Relaxed surfaces of AgCuAl2Te4 (I-4)

Miller indices refer to the conventional cell with roughly a = 6.3 Å, c = 12.2 Å. A slab's termination, or an adsorbate's site, needn't be the most stable one. Unless it was free, the lattice is the bulk crystal's, which may come from another functional.

A (110) slab (6 Ag, 12 Al, 6 Cu and 24 Te atoms), relaxed in r2SCAN+rVV10 with the first 24 atoms held:
48
Lattice="8.7115 0 0 0 12.0496 0 0 0 27.4673" pbc="T T F"
Te 4.324 1.576 11.476
Te 8.679 7.601 11.476
Te 0.032 1.576 11.635
Cu 2.178 3.012 11.556
Al 6.534 3.012 11.556
Te 4.388 7.601 11.635
Al 2.178 9.037 11.556
Cu 6.534 9.037 11.556
Al 0 0 13.734
Ag 4.356 0 13.734
Te 2.257 4.449 13.702
Ag 0 6.025 13.734
Al 4.356 6.025 13.734
Te 6.613 10.474 13.702
Te 6.454 4.449 13.766
Te 2.098 10.474 13.766
Te 8.679 1.576 15.832
Te 4.324 7.601 15.832
Al 2.178 3.012 15.912
Cu 6.534 3.012 15.912
Cu 2.178 9.037 15.912
Al 6.534 9.037 15.912
Te 4.388 1.576 15.991
Te 0.032 7.601 15.991
Te 0.278 7.24 6.854
Te 4.246 1.31 7.229
Cu 1.541 8.846 8.121
Al 4.21 3.029 9.062
Te 6.291 9.985 9.138
Te 1.708 4.087 9.222
Al 0.831 6.578 9.182
Al 4.593 11.862 9.295
Te 6.414 4.449 9.39
Te 2.173 10.707 9.576
Ag 3.892 5.563 9.961
Ag 8.222 11.579 9.958
Ag 4.846 5.554 17.509
Ag 0.464 11.588 17.506
Te 2.183 4.683 17.892
Te 6.653 10.473 18.077
Al 8.474 5.837 18.173
Te 2.648 10.112 18.245
Al 3.525 0.553 18.285
Te 6.776 3.961 18.329
Al 0.146 9.054 18.405
Cu 2.815 2.821 19.346
Te 0.109 7.335 20.239
Te 4.078 1.215 20.614

A (132) slab (6 Ag, 12 Al, 6 Cu and 24 Te atoms), relaxed in r2SCAN+rVV10 with the first 24 atoms held:
48
Lattice="7.4344 0 0 2.7735 16.5907 0 0 0 25.9516" pbc="T T F"
Al 7.434 2.287 10.907
Cu 6.269 6.435 10.907
Ag 5.104 10.582 10.907
Al 3.939 14.73 10.907
Te 4.928 1.609 11.288
Te 8.914 13.88 11.338
Te 3.848 5.713 11.446
Te 2.504 9.828 11.41
Al 3.717 3.431 12.76
Al 2.552 7.578 12.76
Cu 8.821 11.726 12.76
Ag 7.656 15.874 12.76
Te 7.48 6.9 13.141
Te 1.258 2.581 13.191
Te 6.4 11.004 13.299
Te 5.056 15.119 13.263
Cu 1.165 0.427 14.614
Ag 7.434 4.574 14.614
Al 6.269 8.722 14.614
Al 5.104 12.87 14.614
Te 3.81 7.872 15.045
Te 2.597 12.191 14.995
Te 4.835 3.82 15.117
Te 8.952 16.295 15.153
Te 7.282 15.608 7.23
Te 8.564 11.486 7.666
Ag 9.468 16.564 8.25
Cu 3.345 12.074 8.452
Al 7.782 13.708 8.906
Cu 4.037 0.441 9.245
Te 6.881 4.276 9.318
Te 6.027 8.413 9.291
Te 1.422 0.445 9.641
Al 8.017 9.842 9.638
Te 5.289 12.969 9.582
Ag 1.6 5.426 10.138
Al 8.313 13.94 15.776
Ag 2.023 9.683 15.983
Al 4.777 1.574 16.506
Cu 4.098 5.817 16.638
Te 2.347 0.684 16.935
Te 6.21 13.235 16.938
Te 1.411 5.124 17.019
Te 7.079 9.053 17.066
Al 0.763 2.66 17.409
Al 6.674 6.515 17.612
Te 6.115 1.96 18.665
Te 4.757 6.024 19.053
